Relaxed structures from a DFT study of the gas-phase ligand exchange SiH2I2 + AlCl3 → SiHClI2 + AlHCl2

They can include metastable forms and fragments. Learned potentials proposed many of the starting structures.

A free molecule (1 Cl, 1 H, 2 I and 1 Si atoms, singlet), relaxed in ωB97X-D3(BJ):
5
pbc="F F F"
Cl 0.918 1.601 -0.892
Si -0.138 0.091 -0.03
H -1.566 0.445 -0.046
I 0.198 -1.934 -1.27
I 0.588 -0.203 2.238
